Relaxed surfaces of CaCoOS (P63mc)

Miller indices refer to the conventional cell with roughly a = 3.8 Å, c = 11.1 Å. A slab's termination, or an adsorbate's site, needn't be the most stable one. Unless it was free, the lattice is the bulk crystal's, which may come from another functional.

A (21-34) slab (24 Ca, 24 Co, 24 O and 24 S atoms), relaxed in r2SCAN with the first 37 atoms held:
96
Lattice="9.9059 0 0 4.2403 12.0017 0 0 0 28.7439" pbc="T T F"
Co 5.664 0.641 11.995
S 4.96 5.747 12.036
Co 2.842 6.646 11.984
Ca 8.491 9.321 12.286
S 4.242 11.585 12.402
Ca 3.544 3.151 12.663
O 12.742 8.345 12.747
O 5.667 2.343 12.75
Co 2.12 0.143 13.107
S 11.321 5.25 13.148
Co 9.203 6.149 13.096
Ca 4.958 8.819 13.407
S 10.62 11.081 13.527
Ca 9.909 2.652 13.779
O 2.125 1.844 13.865
O 9.201 7.846 13.862
Co 5.675 5.645 14.221
Co 12.738 11.641 14.232
S 7.793 4.747 14.273
Ca 11.324 8.32 14.523
S 7.075 10.584 14.639
Ca 6.376 2.15 14.9
O 8.5 1.342 14.987
O 5.669 7.344 14.985
Co 2.13 5.148 15.334
Co 9.193 11.144 15.344
S 4.248 4.249 15.385
Ca 7.791 7.818 15.644
S 13.453 10.08 15.764
Ca 2.836 1.651 16.016
O 4.958 0.843 16.102
O 12.034 6.845 16.099
S 10.626 3.746 16.51
Co 8.507 4.645 16.458
Co 5.664 10.641 16.469
Ca 4.251 7.319 16.76
S 9.908 9.583 16.876
S 9.262 7.644 7.489
S 4.246 1.694 7.967
Co 10.527 2.652 7.96
Co 7.357 8.437 8.083
Ca 7.929 5.242 8.3
O 9.815 4.17 8.351
S 5.658 6.964 8.486
O 7.183 10.122 8.547
Ca 9.152 10.873 8.96
S 0.723 0.86 9.06
Co 6.093 2.133 9.058
Co 3.801 7.961 9.098
Ca 4.243 4.556 9.329
O 6.446 3.888 9.376
O 3.627 9.633 9.6
Co 2.79 1.637 9.725
Co 9.925 7.66 9.653
S 12.03 6.663 9.804
Ca 5.654 10.34 10.096
S 7.106 0.528 10.175
O 2.817 3.342 10.54
Ca 10.632 4.235 10.499
O 9.9 9.361 10.482
Co 6.332 7.157 10.757
Co 9.215 1.137 10.861
S 8.487 6.262 10.922
Ca 12.009 9.818 11.15
S 3.542 0.104 11.313
O 9.214 2.842 11.634
Ca 7.109 3.674 11.568
O 6.371 8.802 11.645
Ca 9.224 1.1 17.106
O 8.504 6.338 17.203
O 1.443 0.341 17.255
S 7.078 3.186 17.592
Co 4.968 4.094 17.554
Co 12.045 10.06 17.61
Ca 10.573 6.918 17.916
S 6.444 9.069 17.963
Ca 5.652 0.612 18.201
O 4.993 5.831 18.303
O 12.035 11.803 18.371
Co 1.329 3.559 18.722
Co 8.57 9.642 18.822
S 3.538 2.827 18.899
Ca 7.105 6.426 18.94
S 12.77 8.467 19.236
Ca 2.251 0.174 19.386
Co 4.831 9.407 19.445
O 8.524 11.394 19.356
O 11.243 5.308 19.496
Co 8.099 3.33 19.576
Ca 3.472 5.588 19.792
S 9.883 2.167 20.074
S 9.087 7.954 20.261
Ca 12.894 11.567 20.331
O 7.673 4.821 20.437
O 4.989 10.869 20.449
Ca 9.641 5.498 20.983

A (10-18) slab (40 Ca, 40 Co, 40 O and 40 S atoms, net moment 0.8 μB), relaxed in r2SCAN with the first 60 atoms held:
160
Lattice="7.4915 0 0 0 28.144 0 0 0 27.368" pbc="T T F"
Co 1.868 1.988 11.607
Co 5.614 1.988 11.607
Co 1.868 16.046 11.613
Co 5.614 16.046 11.613
S 1.878 27.824 11.715
S 5.624 27.824 11.715
Ca 3.743 22.025 11.87
Ca 7.489 22.025 11.87
O 0.003 5.693 12.063
O 3.749 5.693 12.063
O 0.003 19.761 12.065
O 3.749 19.761 12.065
Ca 1.875 6.96 12.29
Ca 5.621 6.96 12.29
S 1.878 11.763 12.556
S 5.624 11.763 12.556
Co 0.005 13.061 12.874
Co 3.751 13.061 12.874
Co 0.005 27.147 12.868
Co 3.751 27.147 12.868
S 3.74 24.839 12.976
S 7.486 24.839 12.976
Ca 1.875 19.04 13.131
Ca 5.621 19.04 13.131
O 1.87 2.708 13.325
O 5.615 2.708 13.325
O 1.87 16.776 13.326
O 5.615 16.776 13.326
Ca 3.743 3.975 13.551
Ca 7.489 3.975 13.551
S 3.74 8.778 13.817
S 7.486 8.778 13.817
Co 1.868 10.076 14.136
Co 5.614 10.076 14.136
Co 1.868 24.162 14.13
Co 5.614 24.162 14.13
S 1.878 21.854 14.238
S 5.624 21.854 14.238
Ca 3.743 16.055 14.393
Ca 7.489 16.055 14.393
O 0.003 13.791 14.588
O 3.749 13.791 14.588
O 0.003 27.867 14.586
O 3.749 27.867 14.586
Ca 1.875 0.99 14.812
Ca 5.621 0.99 14.812
S 1.878 5.793 15.078
S 5.624 5.793 15.078
Co 0.005 7.091 15.397
Co 3.751 7.091 15.397
Co 0.005 21.177 15.391
Co 3.751 21.177 15.391
S 3.74 18.869 15.499
S 7.486 18.869 15.499
Ca 1.875 13.07 15.654
Ca 5.621 13.07 15.654
O 1.87 10.806 15.849
O 5.615 10.806 15.849
O 1.87 24.882 15.847
O 5.615 24.882 15.847
S 5.629 23.569 7.347
S 1.874 23.619 7.539
S 3.733 8.305 7.666
S 0.007 8.468 7.853
Co 3.783 24.442 8.157
Co 7.429 24.483 8.152
Co 4.15 10.279 8.291
Co 6.736 10.41 8.283
O 1.873 0.779 8.358
O 5.613 0.808 8.352
O 1.86 14.704 8.44
Ca 1.873 2.839 8.536
Ca 5.615 2.869 8.541
O 5.602 14.752 8.469
Ca 3.722 15.805 8.642
Ca 7.486 15.8 8.645
S 3.751 20.829 8.931
S 7.455 20.84 8.925
Co 1.894 7.922 9.016
Co 5.59 8.018 9.002
Co 5.601 22.094 9.123
Ca 3.751 28.003 9.092
Ca 7.483 28.019 9.111
S 1.879 5.607 9.15
S 5.622 5.668 9.161
Co 1.866 22.016 9.171
O 3.812 11.598 9.43
O 7.403 11.619 9.42
O 3.781 25.692 9.457
O 7.485 25.726 9.474
Ca 1.858 12.894 9.565
Ca 5.594 13.048 9.764
S 1.878 17.76 10.037
S 5.626 17.758 10.041
Co 0.001 5.058 10.314
Co 3.757 5.054 10.317
Co 3.752 19.062 10.329
Co 7.49 19.068 10.326
S 3.743 2.714 10.51
S 7.485 2.717 10.508
Ca 1.878 25.04 10.606
Ca 5.639 25.069 10.669
O 1.901 8.666 10.753
O 5.612 8.658 10.779
O 1.867 22.805 10.881
O 5.611 22.826 10.853
Ca 0.018 9.922 11.076
Ca 3.747 9.944 11.148
S 0 14.743 11.347
S 3.73 14.744 11.347
Ca 0.009 26.186 16.077
Ca 3.738 26.185 16.077
S 3.731 2.8 16.358
S 7.477 2.801 16.356
Co 1.857 18.058 16.634
Co 5.612 18.1 16.622
Co 1.86 4.151 16.719
Co 5.604 4.151 16.716
S 1.876 15.801 16.862
S 5.629 15.829 16.851
Ca 0 10.028 16.974
Ca 3.746 10.028 16.974
O 0.008 7.78 17.104
O 3.754 7.78 17.104
O 3.737 21.91 17.148
O 0.005 21.911 17.16
Ca 5.619 23.228 17.292
Ca 1.867 23.254 17.315
S 1.91 27.964 17.644
S 5.658 27.981 17.642
Co 0.054 1.139 17.997
Co 3.783 1.128 18.002
Co 3.756 15.095 18.046
Ca 1.879 7.083 18.074
Ca 5.625 7.083 18.076
S 3.74 12.838 18.124
S 7.479 12.835 18.127
Co 0.007 15.086 18.057
Ca 0.023 19.94 18.12
Ca 3.72 19.941 18.12
O 1.869 4.91 18.404
O 5.614 4.909 18.402
O 5.616 18.871 18.447
O 1.873 18.892 18.554
Co 1.875 11.766 18.839
Co 5.618 11.759 18.842
Co 5.576 26.097 18.84
S 3.736 24.869 18.934
S 7.469 24.925 18.899
Co 1.876 26.082 18.866
S 1.877 9.708 19.281
S 5.623 9.703 19.286
O 0.071 2.059 19.584
O 3.81 2.053 19.579
Ca 5.686 3.134 19.639
Ca 1.875 16.93 19.608
Ca 5.622 16.938 19.604
Ca 1.939 3.142 19.654
O 3.756 15.949 19.679
O 7.487 15.95 19.688

A (10-16) slab (32 Ca, 32 Co, 32 O and 32 S atoms, net moment 0.9 μB), relaxed in r2SCAN with the first 46 atoms held:
128
Lattice="7.4915 0 0 0 22.3171 0 0 0 27.7459" pbc="T T F"
S 1.878 0.09 11.752
S 5.624 0.09 11.752
Co 0.005 1.416 11.921
Co 3.751 1.416 11.921
Co 1.868 12.588 11.914
Co 5.614 12.588 11.914
O 0.003 16.321 11.949
O 3.749 16.321 11.949
O 1.87 5.159 11.951
O 5.615 5.159 11.951
Ca 1.875 17.606 12.03
Ca 5.621 17.606 12.03
S 1.878 10.307 12.282
S 5.624 10.307 12.282
Ca 3.743 4.563 13.092
Ca 7.489 4.563 13.092
S 3.74 19.584 13.342
S 7.486 19.584 13.342
O 0.003 2.336 13.541
O 3.749 2.336 13.541
Co 0.005 9.765 13.505
Co 3.751 9.765 13.505
O 1.87 13.498 13.539
O 5.615 13.498 13.539
Co 1.868 20.91 13.512
Co 5.614 20.91 13.512
Ca 3.743 14.782 13.621
Ca 7.489 14.782 13.621
S 3.74 7.484 13.873
S 7.486 7.484 13.873
Ca 1.875 1.74 14.683
Ca 5.621 1.74 14.683
S 1.878 16.761 14.933
S 5.624 16.761 14.933
Co 1.868 6.942 15.095
Co 5.614 6.942 15.095
O 0.003 10.674 15.13
O 3.749 10.674 15.13
Co 0.005 18.087 15.103
Co 3.751 18.087 15.103
O 1.87 21.829 15.132
O 5.615 21.829 15.132
Ca 1.875 11.959 15.212
Ca 5.621 11.959 15.212
S 1.878 4.66 15.464
S 5.624 4.66 15.464
S 3.748 18.815 7.361
S 5.599 5.608 8.385
S 1.843 5.648 8.506
O 1.868 10.979 8.831
O 5.609 10.988 8.827
Ca 1.87 13.042 8.765
Ca 5.612 13.049 8.764
Co 2.379 18.064 8.819
Co 5.101 18.06 8.833
O 0.008 22.087 8.89
O 3.752 22.168 8.919
Ca 1.865 0.878 8.959
Ca 5.641 0.876 8.959
S 1.865 15.848 9.021
S 5.644 15.865 9.027
Co 3.736 6.533 9.097
Co 7.412 6.587 9.072
Ca 3.741 10.147 9.681
Ca 7.481 10.162 9.69
S 7.484 2.946 10.184
S 3.753 2.953 10.195
Ca 7.49 20.42 10.241
Ca 3.744 20.464 10.209
Co 1.879 4.248 10.309
Co 5.617 4.282 10.288
O 3.757 7.902 10.29
O 7.48 7.93 10.299
Co 0.007 15.474 10.281
Co 3.759 15.478 10.273
O 1.849 19.048 10.26
O 5.637 19.052 10.264
S 3.74 13.174 10.743
S 7.485 13.173 10.742
Ca 1.87 7.378 11.5
Ca 5.625 7.39 11.533
Ca 3.742 21.187 16.211
Ca 7.487 21.23 16.203
S 3.73 13.865 16.59
S 7.481 13.921 16.576
Co 0.005 4.149 16.705
Co 3.751 4.135 16.702
O 1.875 7.873 16.7
O 5.614 7.876 16.698
Co 1.868 15.241 16.666
Co 5.584 15.232 16.669
O 7.482 19.021 16.71
Ca 0.004 9.158 16.782
Ca 3.748 9.164 16.794
O 3.736 18.977 16.766
S 3.743 1.832 17.11
S 0.006 1.856 17.104
Ca 1.814 18.4 17.839
Ca 5.65 18.375 17.819
S 1.926 11.107 18.108
S 5.748 11.123 18.108
Ca 1.865 6.382 18.337
Ca 5.607 6.393 18.344
O 1.9 16.203 18.293
O 5.513 16.182 18.303
Co 1.865 1.242 18.364
Co 5.641 1.268 18.35
O 3.738 5.058 18.363
O 7.481 5.065 18.368
Co 3.861 12.287 18.46
Co 0.103 12.44 18.491
S 1.701 21.286 18.695
S 5.728 21.318 18.671
Ca 3.7 15.263 19.215
Ca 7.461 15.604 19.291
Co 3.713 21.368 19.384
Co 1.804 9.408 19.566
Co 5.545 9.434 19.567
Ca 3.742 3.274 19.718
Ca 7.489 3.291 19.735
S 3.684 8.233 19.744
S 7.423 8.235 19.737
Co 7.433 20.293 19.686
O 0.173 13.53 19.802
O 1.866 2.274 19.886
O 5.618 2.281 19.888
O 3.869 13.265 19.865
S 7.446 18.254 20.253

A (21-38) slab (24 Ca, 24 Co, 24 O and 24 S atoms, net moment 0.1 μB), relaxed in r2SCAN with the first 42 atoms held:
96
Lattice="9.9059 0 0 -1.4253 14.7008 0 0 0 27.9858" pbc="T T F"
Ca 5.651 8.43 11.648
S 7.063 11.096 11.838
S 4.954 3.469 12.147
Co 0.695 4.61 12.071
Co 4.945 11.968 12.062
Ca 5.659 0.536 12.255
O 4.241 6.814 12.4
O 8.484 14.167 12.398
Ca 2.118 7.61 12.563
S 3.535 10.274 12.757
Co 7.072 3.788 12.989
Co 1.416 11.147 12.98
S 1.409 2.657 13.055
Ca 0.7 14.417 13.171
O 0.7 6 13.31
O 4.943 13.352 13.308
Ca 8.484 6.795 13.474
S -0.01 9.462 13.664
Co 3.528 2.976 13.897
Co 7.778 10.334 13.888
S 7.787 1.835 13.974
Ca 7.066 13.602 14.082
O 7.074 5.18 14.227
O 1.411 12.532 14.224
Ca 4.951 5.976 14.389
S 6.367 8.64 14.583
Co -0.001 2.154 14.815
Co 4.249 9.512 14.807
S 4.242 1.023 14.881
Ca 3.533 12.783 14.997
O 3.533 4.366 15.137
O 7.776 11.718 15.135
Ca 1.411 5.161 15.3
S 2.822 7.828 15.491
Co 6.36 1.342 15.723
Co 0.705 8.7 15.715
S 0.714 0.201 15.8
Ca -0.007 11.968 15.908
O 0.001 3.546 16.053
O 4.244 10.898 16.051
Ca 7.784 4.342 16.216
S 9.2 7.006 16.409
S 9.23 6.287 8.363
Co 7.595 7.702 8.415
S 7.836 12.864 8.597
O 7.865 9.386 8.84
Co 5.166 7.545 8.991
Ca 6.208 10.736 8.995
Co 0.207 0.047 9.088
S 5.739 5.544 9.285
Co 0.994 6.817 9.643
O 4.687 9.188 9.569
Co 6.315 14.086 9.681
O 0.855 1.488 9.82
S 4.259 12.61 9.903
Ca 2.726 10.065 9.997
Co 7.756 6.157 10.264
S 2.169 5.075 10.371
Ca 2.726 2.24 10.543
O 1.339 8.408 10.505
Co 2.304 13.394 10.583
O 7.234 0.678 10.745
Ca -0.814 9.218 10.712
S 0.67 11.875 10.913
Co 8.435 12.889 11.028
Co 4.298 5.44 11.1
S 8.498 4.304 11.311
O 3.537 0.291 11.409
Ca 9.17 1.498 11.448
O 7.745 7.579 11.524
Co 7.046 7.817 16.556
Co 2.897 0.414 16.802
Ca 6.393 11.25 16.8
S 5.702 14.138 16.792
O 6.327 2.747 16.974
O 0.728 10.063 16.966
Ca 4.22 3.516 17.053
S 5.584 6.169 17.326
Co 3.468 7.037 17.503
S 2.121 13.184 17.536
Ca 2.802 10.347 17.608
O 2.82 1.925 17.714
Co 7.876 14.254 17.667
O 6.898 9.217 17.878
Ca 0.722 2.729 18.038
S 2.097 5.382 18.329
Ca -0.846 9.521 18.434
Co -0.215 6.187 18.527
S 8.384 12.255 18.492
O 9.305 1.054 18.641
Ca 7.331 1.845 18.692
O 3.518 8.496 18.921
S 8.498 4.378 19.145
Ca 5.673 8.075 19.172
O -0.059 7.799 19.584
Ca 1.93 7.418 20.051

A (10-16) slab (32 Ca, 32 Co, 32 O and 32 S atoms, net moment 0.1 μB), relaxed in r2SCAN with the first 56 atoms held:
128
Lattice="7.4915 0 0 0 22.3171 0 0 0 26.9363" pbc="T T F"
Co 1.868 4.24 11.112
Co 5.614 4.24 11.112
O 0.003 7.982 11.141
O 3.749 7.982 11.141
Co 0.005 15.412 11.104
Co 3.751 15.412 11.104
O 1.87 19.144 11.139
O 5.615 19.144 11.139
Ca 3.743 20.429 11.221
Ca 7.489 20.429 11.221
S 3.74 13.13 11.473
S 7.486 13.13 11.473
Ca 1.875 7.386 12.282
Ca 5.621 7.386 12.282
S 1.878 0.09 12.533
S 5.624 0.09 12.533
Co 0.005 1.416 12.703
Co 3.751 1.416 12.703
O 1.87 5.159 12.732
O 5.615 5.159 12.732
Co 1.868 12.588 12.695
Co 5.614 12.588 12.695
O 0.003 16.321 12.73
O 3.749 16.321 12.73
Ca 1.875 17.606 12.811
Ca 5.621 17.606 12.811
S 1.878 10.307 13.063
S 5.624 10.307 13.063
Ca 3.743 4.563 13.873
Ca 7.489 4.563 13.873
S 3.74 19.584 14.124
S 7.486 19.584 14.124
O 0.003 2.336 14.322
O 3.749 2.336 14.322
Co 0.005 9.765 14.286
Co 3.751 9.765 14.286
O 1.87 13.498 14.321
O 5.615 13.498 14.321
Co 1.868 20.91 14.293
Co 5.614 20.91 14.293
Ca 3.743 14.782 14.402
Ca 7.489 14.782 14.402
S 3.74 7.484 14.654
S 7.486 7.484 14.654
Ca 1.875 1.74 15.464
Ca 5.621 1.74 15.464
S 1.878 16.761 15.714
S 5.624 16.761 15.714
Co 1.868 6.942 15.877
Co 5.614 6.942 15.877
O 0.003 10.674 15.911
O 3.749 10.674 15.911
Co 0.005 18.087 15.884
Co 3.751 18.087 15.884
O 1.87 21.829 15.913
O 5.615 21.829 15.913
S 0.047 8.43 7.635
S 3.794 8.423 7.626
Ca 0.008 15.728 7.933
Ca 3.74 15.804 7.946
S 7.439 18.496 7.924
O 0.013 13.691 8.037
O 3.752 13.76 8.03
O 1.86 2.612 8.111
O 5.607 2.565 8.089
S 3.759 18.623 8.078
Ca 3.741 3.682 8.19
Ca 7.471 3.683 8.188
Co 1.947 9.362 8.271
Co 5.686 9.365 8.271
Co 0.426 20.518 8.406
Co 3 20.636 8.386
Ca 1.893 12.908 8.914
Ca 5.618 12.912 8.908
S 5.614 5.745 9.369
S 1.869 5.752 9.378
Co 5.625 18.305 9.446
Co 1.819 18.383 9.421
O 0.078 21.927 9.412
O 3.674 21.928 9.417
Ca 5.613 0.933 9.453
Co 3.736 7.075 9.485
Co 7.481 7.074 9.486
O 1.883 10.71 9.502
O 5.618 10.713 9.501
Ca 1.858 1.089 9.611
S 5.628 16.005 9.908
S 1.873 16.05 9.914
Ca 0.001 10.185 10.708
Ca 3.748 10.184 10.719
S 3.747 2.909 10.986
S 7.476 2.909 10.985
Ca 1.871 11.973 15.991
Ca 5.624 11.969 15.981
S 1.877 4.665 16.299
S 5.624 4.664 16.299
Ca 0.001 21.236 17.134
Ca 3.745 21.24 17.134
S 3.729 14.008 17.302
S 7.459 14 17.301
O 1.874 7.884 17.541
O 5.629 7.88 17.541
Ca 0.005 9.197 17.544
Ca 3.753 9.177 17.529
O 0.001 18.999 17.49
O 3.755 19.006 17.486
Co 0.005 4.094 17.563
Co 3.75 4.096 17.563
Co 1.831 15.297 17.632
Co 5.629 15.323 17.654
S 3.737 1.856 17.911
S 7.486 1.854 17.91
Ca 1.879 18.517 18.591
Ca 5.618 18.545 18.604
Co 3.802 12.28 18.742
Co 1.874 0.893 18.766
Co 5.62 0.901 18.764
Co 0.042 12.273 18.759
Ca 1.876 6.121 18.933
Ca 5.625 6.12 18.936
S 1.927 11.111 18.917
S 5.657 11.084 18.904
O 1.85 16.364 18.948
O 5.549 16.38 18.967
O 0.005 5.134 19.08
O 3.75 5.14 19.077
S 1.877 21.212 19.438
S 5.623 21.222 19.443

A (10-10) slab (24 Ca, 24 Co, 24 O and 24 S atoms), relaxed in r2SCAN+rVV10 with the first 40 atoms held:
96
Lattice="7.4708 0 0 0 10.8716 0 0 0 34.4029" pbc="T T F"
Co 0.005 2.872 13.978
Co 3.74 2.872 13.978
O 0.003 4.729 13.972
O 3.738 4.729 13.972
Co 0.005 8.308 13.962
Co 3.74 8.308 13.962
O 0.003 10.165 13.968
O 3.738 10.165 13.968
S 1.873 2.08 15.047
S 5.609 2.08 15.047
Ca 1.87 5.426 15.048
Ca 5.605 5.426 15.048
S 3.73 7.516 16.125
S 7.465 7.516 16.125
Ca 3.733 10.862 16.123
Ca 7.469 10.862 16.123
Co 1.863 2.872 17.209
Co 5.598 2.872 17.209
O 1.865 4.729 17.203
O 5.6 4.729 17.203
Co 1.863 8.308 17.194
Co 5.598 8.308 17.194
O 1.865 10.165 17.199
O 5.6 10.165 17.199
S 3.73 2.08 18.278
S 7.465 2.08 18.278
Ca 3.733 5.426 18.28
Ca 7.469 5.426 18.28
S 1.873 7.516 19.356
S 5.609 7.516 19.356
Ca 1.87 10.862 19.355
Ca 5.605 10.862 19.355
Co 0.005 2.872 20.44
Co 3.74 2.872 20.44
O 0.003 4.729 20.435
O 3.738 4.729 20.435
Co 0.005 8.308 20.425
Co 3.74 8.308 20.425
O 0.003 10.165 20.431
O 3.738 10.165 20.431
O 0.007 4.687 7.867
O 3.743 4.687 7.867
Co 3.733 2.965 8.179
Co 7.468 2.965 8.179
S 1.876 1.759 8.536
S 5.611 1.759 8.536
Ca 1.874 5.626 8.628
Ca 5.61 5.626 8.628
S 0.002 7.686 9.588
S 3.738 7.686 9.588
Ca 0 10.729 9.81
Ca 3.735 10.729 9.81
Co 1.856 2.867 10.645
Co 5.591 2.867 10.645
O 1.864 4.732 10.707
O 5.6 4.732 10.707
Co 1.864 8.281 10.777
Co 5.599 8.281 10.777
O 1.867 10.164 10.847
O 5.603 10.164 10.847
S 3.724 2.103 11.787
S 7.459 2.103 11.787
Ca 3.734 5.425 11.79
Ca 7.469 5.425 11.79
S 1.874 7.484 12.922
S 5.609 7.484 12.922
Ca 1.869 0.037 12.951
Ca 5.605 0.037 12.951
S 1.874 2.048 21.481
S 5.609 2.048 21.481
Ca 1.869 5.473 21.452
Ca 5.605 5.473 21.452
S 3.724 7.539 22.616
S 7.459 7.539 22.616
Ca 3.734 10.861 22.613
Ca 7.469 10.861 22.613
Co 1.864 2.845 23.626
Co 5.599 2.845 23.626
O 1.867 4.728 23.556
O 5.603 4.728 23.556
O 1.864 10.168 23.696
O 5.6 10.168 23.696
Co 1.856 8.303 23.758
Co 5.591 8.303 23.758
Ca 0 5.293 24.593
Ca 3.735 5.293 24.593
S 0.002 2.25 24.815
S 3.738 2.25 24.815
Ca 1.874 0.19 25.775
Ca 5.61 0.19 25.775
S 1.876 7.195 25.867
S 5.611 7.195 25.867
Co 3.733 8.4 26.224
Co 7.468 8.4 26.224
O 0.007 10.123 26.536
O 3.743 10.123 26.536
